Relaxed structures: Fm-3m Pt(100) on P-3m1 SrZn2P2(10-11)

8 cells of Pt(100) on 2 of SrZn2P2(10-11), with [001] along [1-210]; the film is strained by +3.4% and +0.5% in the plane and −3.0% along its normal. The learned potential PET-MAD placed the film on the substrate, for up to three pairs of terminations. DFT then relaxed up to 6 Å on each side of the interface, with the rest of the substrate held and the rest of the film rigid, and the same atoms of each slab alone.

The interface (P28Pt48Sr14Zn28), relaxed in r2SCAN+rVV10:
118
Lattice="4.0681 0 0 0 15.8147 0 0 0 44.8" pbc="T T F"
Zn 4.067 2.962 6.759
Zn 2.033 10.869 6.759
P 2.033 4.123 6.941
P 4.067 12.03 6.941
Sr 4.064 6.363 7.09
Sr 2.03 14.27 7.09
P 4.064 0.695 7.303
P 2.03 8.602 7.303
Zn 2.031 1.736 8.187
Zn 4.065 9.643 8.187
Zn 2.035 4.534 9.372
Zn 0.001 12.442 9.372
P 4.067 5.69 10.092
P 2.033 13.597 10.092
Sr 4.065 0.041 10.313
Sr 2.031 7.949 10.313
P 2.031 2.311 10.522
P 4.066 10.218 10.522
Zn 0 3.449 11.231
Zn 2.034 11.357 11.231
Zn 0 6.146 12.513
Zn 2.034 14.053 12.513
P 2.034 7.266 13.267
P 0 15.174 13.267
Sr 2.034 1.629 13.449
Sr 0 9.536 13.449
P 0 3.899 13.631
P 2.034 11.806 13.631
Zn 2.034 5.019 14.385
Zn 0 12.927 14.385
Zn 2.034 7.715 15.667
Zn 0 15.623 15.667
P 2.034 0.928 16.421
P 0 8.836 16.421
Sr 0 3.198 16.603
Sr 2.034 11.106 16.603
P 2.034 5.468 16.785
P 0 13.376 16.785
Zn 0 6.589 17.539
Zn 2.034 14.496 17.539
Zn 2.034 1.378 18.821
Zn 0 9.285 18.821
P 0 2.498 19.575
P 2.034 10.405 19.575
Sr 2.034 4.768 19.757
Sr 0 12.675 19.757
P 0 7.038 19.939
P 2.034 14.945 19.939
Zn 0 0.251 20.693
Zn 2.034 8.158 20.693
Zn 0.003 3.003 21.947
Zn 2.037 10.862 21.965
P 2.038 4.093 22.718
P 0.004 11.95 22.817
Sr 2.038 14.296 22.853
P 0.004 0.702 22.994
Sr 0.004 6.284 23.103
P 2.038 8.616 23.16
Zn 2.038 1.81 23.629
Zn 0.004 9.736 23.722
Zn 2.041 4.573 25.214
Zn 0.007 12.675 25.157
P 2.041 13.853 25.783
Sr 0.006 0.116 25.944
P 2.041 2.288 25.985
P 0.008 5.588 26.104
Sr 2.043 7.965 26.188
Zn 0.008 3.03 26.805
Zn 2.045 12.016 27.025
P 0.011 10.177 27.233
Pt 2.043 14.405 28.133
Pt 2.044 2.365 28.409
Pt 0.012 4.845 28.38
Pt 2.046 10.134 28.548
Pt 0.01 12.285 28.479
Pt 0.012 8.264 28.623
Pt 0.01 0.47 28.734
Pt 2.046 6.503 28.745
Pt 2.045 0.352 30.448
Pt 0.011 2.533 30.412
Pt 2.046 4.357 30.429
Pt 0.011 14.198 30.394
Pt 0.012 10.368 30.531
Pt 2.045 12.355 30.461
Pt 0.012 6.387 30.604
Pt 2.046 8.391 30.663
Pt 0.012 0.445 32.328
Pt 2.046 2.392 32.358
Pt 0.012 4.355 32.409
Pt 2.046 6.324 32.429
Pt 2.046 10.39 32.439
Pt 0.012 12.345 32.402
Pt 2.046 14.294 32.408
Pt 0.012 8.388 32.465
Pt 2.046 0.451 34.29
Pt 0.013 2.428 34.29
Pt 2.046 4.404 34.29
Pt 0.013 6.381 34.29
Pt 2.046 8.358 34.29
Pt 0.013 10.335 34.29
Pt 2.046 12.312 34.29
Pt 0.013 14.289 34.29
Pt 0.013 0.451 36.191
Pt 2.047 2.428 36.191
Pt 0.013 4.405 36.191
Pt 2.047 6.381 36.191
Pt 0.013 8.358 36.191
Pt 2.047 10.335 36.191
Pt 0.013 12.312 36.191
Pt 2.047 14.289 36.191
Pt 2.047 0.452 38.045
Pt 0.013 2.429 38.045
Pt 2.047 4.406 38.045
Pt 0.013 6.383 38.045
Pt 2.047 8.36 38.045
Pt 0.013 10.336 38.045
Pt 2.047 12.313 38.045
Pt 0.013 14.29 38.045

The strained slab of Fm-3m Pt(100) alone (Pt48), relaxed in r2SCAN+rVV10:
48
Lattice="4.0681 0 0 0 15.8147 0 0 0 23.04" pbc="T T F"
Pt 0.015 0.47 6.845
Pt 2.05 2.447 6.845
Pt 0.016 4.424 6.845
Pt 2.05 6.401 6.845
Pt 0.016 8.378 6.845
Pt 2.05 10.355 6.845
Pt 0.015 12.331 6.845
Pt 2.049 14.308 6.845
Pt 2.049 0.47 8.699
Pt 0.015 2.447 8.699
Pt 2.049 4.424 8.699
Pt 0.016 6.401 8.698
Pt 2.05 8.378 8.698
Pt 0.016 10.354 8.699
Pt 2.049 12.331 8.699
Pt 0.015 14.308 8.699
Pt 0.014 0.47 10.579
Pt 2.049 2.447 10.579
Pt 0.015 4.424 10.579
Pt 2.049 6.401 10.579
Pt 0.015 8.377 10.579
Pt 2.049 10.354 10.579
Pt 0.015 12.331 10.579
Pt 2.048 14.308 10.579
Pt 2.049 0.47 12.469
Pt 0.015 2.447 12.469
Pt 2.049 4.424 12.469
Pt 0.015 6.401 12.469
Pt 2.049 8.378 12.469
Pt 0.015 10.354 12.469
Pt 2.049 12.331 12.469
Pt 0.015 14.308 12.469
Pt 0.016 0.47 14.37
Pt 2.05 2.447 14.37
Pt 0.016 4.424 14.37
Pt 2.05 6.401 14.37
Pt 0.016 8.378 14.37
Pt 2.05 10.355 14.37
Pt 0.016 12.332 14.37
Pt 2.05 14.308 14.37
Pt 2.049 0.472 16.224
Pt 0.015 2.449 16.224
Pt 2.049 4.426 16.224
Pt 0.015 6.402 16.224
Pt 2.049 8.379 16.224
Pt 0.015 10.356 16.224
Pt 2.049 12.333 16.224
Pt 0.015 14.31 16.224
